Relaxed structures: Fm-3m Na2O(111) on P42/mnm SnO2(100)

5 cells of Na2O(111) on 4 of SnO2(100), with [1-21] along [001]; the film is strained by −1.6% and −4.2% in the plane and +2.3% along its normal. The learned potential PET-MAD placed the film on the substrate, for up to three pairs of terminations. DFT then relaxed up to 6 Å on each side of the interface, with the rest of the substrate held and the rest of the film rigid, and the same atoms of each slab alone.

The interface (60 Na, 94 O and 32 Sn atoms), relaxed in r2SCAN+rVV10:
186
Lattice="-6.4097 0 0 -3.2048 -9.5039 0 0 0 53.76" pbc="T T F"
O -6.411 -7.779 7.424
O -3.206 -7.779 7.424
O -6.411 -3.027 7.424
O -3.206 -3.027 7.424
Sn -8.013 -7.183 8.459
Sn -4.808 -7.183 8.459
Sn -4.808 -2.431 8.459
Sn -1.603 -2.431 8.459
O -6.41 -6.079 9.318
O -3.205 -6.079 9.318
O -6.41 -1.327 9.318
O -3.205 -1.327 9.318
O -8.013 -8.531 9.976
O -4.809 -8.531 9.976
O -4.809 -3.779 9.976
O -1.604 -3.779 9.976
Sn -6.411 -9.499 10.86
Sn -3.206 -9.499 10.86
Sn -6.411 -4.747 10.86
Sn -3.206 -4.747 10.86
O -8.013 -5.681 11.768
O -4.809 -5.681 11.768
O -4.809 -0.93 11.768
O -1.604 -0.93 11.768
O -6.41 -8.053 12.319
O -3.205 -8.053 12.319
O -6.41 -3.301 12.319
O -3.205 -3.301 12.319
Sn -8.012 -7.128 13.232
Sn -4.807 -7.128 13.232
Sn -4.807 -2.376 13.232
Sn -1.602 -2.376 13.232
O -6.41 -6.204 14.156
O -3.205 -6.204 14.156
O -6.41 -1.452 14.156
O -3.205 -1.452 14.156
O -8.012 -8.58 14.685
O -4.807 -8.58 14.685
O -4.807 -3.828 14.685
O -1.602 -3.828 14.685
Sn -6.41 -4.752 15.608
Sn -3.205 -4.752 15.608
Sn -3.205 0 15.608
Sn 0 0 15.608
O -8.012 -5.676 16.532
O -4.807 -5.676 16.532
O -4.807 -0.923 16.532
O -1.602 -0.923 16.532
O -6.41 -8.052 17.061
O -3.205 -8.052 17.061
O -6.41 -3.3 17.061
O -3.205 -3.3 17.061
Sn -8.012 -7.128 17.984
Sn -4.807 -7.128 17.984
Sn -4.807 -2.376 17.984
Sn -1.602 -2.376 17.984
O -6.41 -6.204 18.908
O -3.205 -6.204 18.908
O -6.41 -1.452 18.908
O -3.205 -1.452 18.908
O -8.012 -8.58 19.437
O -4.807 -8.58 19.437
O -4.807 -3.828 19.437
O -1.602 -3.828 19.437
Sn -6.41 -4.752 20.36
Sn -3.205 -4.752 20.36
Sn -3.205 0 20.36
Sn 0 0 20.36
O -8.012 -5.669 21.297
O -4.808 -5.671 21.296
O -4.807 -0.918 21.297
O -1.603 -0.919 21.292
O -6.412 -8.066 21.842
O -3.204 -8.067 21.842
O -6.408 -3.314 21.839
O -3.208 -3.315 21.84
Sn -8.013 -7.127 22.734
Sn -4.808 -7.126 22.732
Sn -4.807 -2.373 22.734
Sn -1.604 -2.377 22.724
O -6.413 -6.176 23.67
O -3.204 -6.174 23.663
O -6.417 -1.425 23.657
O -3.199 -1.422 23.662
O -4.807 -8.468 24.279
O -8.014 -8.442 24.313
O -4.811 -3.701 24.293
O -1.603 -3.701 24.293
Sn -6.414 -4.794 25.134
Sn -3.208 -4.791 25.123
Sn -6.412 -0.051 25.122
Sn -3.204 -0.045 25.132
O -4.809 -5.385 26.216
O -4.812 -0.683 26.184
O -8.022 -5.325 26.268
O -1.602 -0.558 26.283
Na -7.811 -6.649 28.275
Na -4.592 -8.772 28.359
Na -4.576 -4.923 28.432
Na -1.38 -2.939 28.354
Na -4.579 -1.097 28.391
O -6.698 -8.675 29.364
O -3.493 -6.798 29.4
O -6.696 -4.854 29.426
O -3.488 -2.99 29.388
O -6.695 -1.091 29.446
Na -8.839 -8.668 30.121
Na -5.665 -6.795 30.128
Na -2.433 -4.88 30.164
Na -5.643 -2.978 30.171
Na -2.448 -1.083 30.166
Na -6.692 -8.677 31.772
Na -3.488 -6.789 31.771
Na -6.682 -4.882 31.786
Na -3.481 -2.984 31.782
Na -6.682 -1.07 31.787
O -8.828 -8.679 32.629
O -5.628 -6.784 32.623
O -2.422 -4.881 32.625
O -5.621 -2.98 32.635
O -2.425 -1.077 32.623
Na -4.568 -8.681 33.436
Na -7.774 -6.781 33.437
Na -4.564 -4.885 33.438
Na -1.36 -2.978 33.435
Na -4.564 -1.077 33.439
Na -8.812 -8.682 35.038
Na -5.607 -6.781 35.038
Na -2.402 -4.88 35.038
Na -5.607 -2.98 35.038
Na -2.402 -1.079 35.038
O -4.547 -8.681 35.86
O -7.752 -6.781 35.86
O -4.547 -4.88 35.86
O -1.342 -2.979 35.86
O -4.547 -1.078 35.86
Na -6.692 -8.681 36.677
Na -3.487 -6.78 36.677
Na -6.692 -4.879 36.677
Na -3.487 -2.979 36.677
Na -6.692 -1.078 36.677
Na -4.539 -8.682 38.264
Na -7.744 -6.781 38.264
Na -4.539 -4.88 38.264
Na -1.334 -2.98 38.264
Na -4.539 -1.079 38.264
O -6.683 -8.681 39.086
O -3.478 -6.781 39.086
O -6.683 -4.88 39.086
O -3.479 -2.979 39.086
O -6.683 -1.078 39.086
Na -8.829 -8.681 39.903
Na -5.624 -6.78 39.903
Na -2.419 -4.879 39.903
Na -5.624 -2.979 39.903
Na -2.419 -1.078 39.903
Na -6.675 -8.682 41.49
Na -3.47 -6.781 41.49
Na -6.675 -4.88 41.49
Na -3.47 -2.98 41.49
Na -6.675 -1.079 41.49
O -8.813 -8.683 42.303
O -5.609 -6.782 42.303
O -2.404 -4.881 42.303
O -5.609 -2.98 42.303
O -2.404 -1.079 42.303
Na -4.551 -8.683 43.114
Na -7.756 -6.783 43.114
Na -4.551 -4.882 43.114
Na -1.346 -2.981 43.114
Na -4.551 -1.08 43.114
Na -8.792 -8.682 44.695
Na -5.587 -6.781 44.695
Na -2.382 -4.881 44.695
Na -5.587 -2.98 44.695
Na -2.382 -1.079 44.695
O -4.528 -8.681 45.524
O -7.733 -6.781 45.524
O -4.528 -4.88 45.524
O -1.323 -2.979 45.524
O -4.528 -1.078 45.524
Na -6.666 -8.685 46.381
Na -3.462 -6.784 46.381
Na -6.666 -4.883 46.381
Na -3.462 -2.982 46.381
Na -6.666 -1.082 46.381

The strained slab of Fm-3m Na2O(111) alone (60 Na and 30 O atoms), relaxed in r2SCAN+rVV10:
90
Lattice="-6.4097 0 0 -3.2048 -9.5039 0 0 0 32" pbc="T T F"
Na -4.57 -8.683 7.076
Na -7.775 -6.782 7.076
Na -4.571 -4.881 7.077
Na -1.365 -2.981 7.077
Na -4.571 -1.081 7.076
O -6.708 -8.684 7.928
O -3.503 -6.783 7.929
O -6.708 -4.882 7.929
O -3.503 -2.981 7.929
O -6.708 -1.08 7.928
Na -8.852 -8.683 8.744
Na -5.648 -6.783 8.745
Na -2.443 -4.882 8.745
Na -5.647 -2.981 8.746
Na -2.443 -1.08 8.744
Na -6.689 -8.684 10.335
Na -3.484 -6.783 10.335
Na -6.688 -4.883 10.334
Na -3.483 -2.981 10.335
Na -6.689 -1.08 10.334
O -8.832 -8.684 11.159
O -5.627 -6.783 11.159
O -2.422 -4.882 11.159
O -5.627 -2.982 11.158
O -2.422 -1.081 11.159
Na -4.566 -8.684 11.98
Na -7.771 -6.783 11.98
Na -4.566 -4.882 11.98
Na -1.36 -2.982 11.98
Na -4.566 -1.081 11.98
Na -8.811 -8.684 13.563
Na -5.606 -6.783 13.563
Na -2.401 -4.882 13.563
Na -5.606 -2.982 13.563
Na -2.401 -1.081 13.563
O -4.546 -8.683 14.385
O -7.751 -6.783 14.385
O -4.546 -4.882 14.385
O -1.341 -2.981 14.385
O -4.546 -1.08 14.385
Na -6.691 -8.683 15.202
Na -3.486 -6.782 15.202
Na -6.691 -4.881 15.202
Na -3.486 -2.981 15.202
Na -6.691 -1.08 15.202
Na -4.538 -8.684 16.789
Na -7.743 -6.783 16.789
Na -4.538 -4.882 16.789
Na -1.333 -2.982 16.789
Na -4.538 -1.081 16.789
O -6.682 -8.683 17.611
O -3.478 -6.783 17.611
O -6.682 -4.882 17.611
O -3.478 -2.981 17.611
O -6.682 -1.08 17.611
Na -8.828 -8.683 18.428
Na -5.623 -6.782 18.428
Na -2.418 -4.881 18.428
Na -5.623 -2.981 18.428
Na -2.418 -1.08 18.428
Na -6.674 -8.684 20.015
Na -3.47 -6.783 20.015
Na -6.674 -4.882 20.015
Na -3.47 -2.982 20.015
Na -6.674 -1.081 20.015
O -8.812 -8.685 20.827
O -5.608 -6.784 20.827
O -2.403 -4.883 20.827
O -5.608 -2.982 20.827
O -2.403 -1.081 20.827
Na -4.55 -8.685 21.639
Na -7.755 -6.785 21.639
Na -4.55 -4.884 21.639
Na -1.345 -2.983 21.639
Na -4.55 -1.082 21.639
Na -8.791 -8.684 23.22
Na -5.586 -6.783 23.22
Na -2.381 -4.883 23.22
Na -5.586 -2.982 23.22
Na -2.381 -1.081 23.22
O -4.527 -8.684 24.049
O -7.732 -6.783 24.049
O -4.527 -4.882 24.049
O -1.322 -2.981 24.049
O -4.527 -1.08 24.049
Na -6.665 -8.687 24.906
Na -3.461 -6.786 24.906
Na -6.665 -4.885 24.906
Na -3.461 -2.984 24.906
Na -6.665 -1.084 24.906
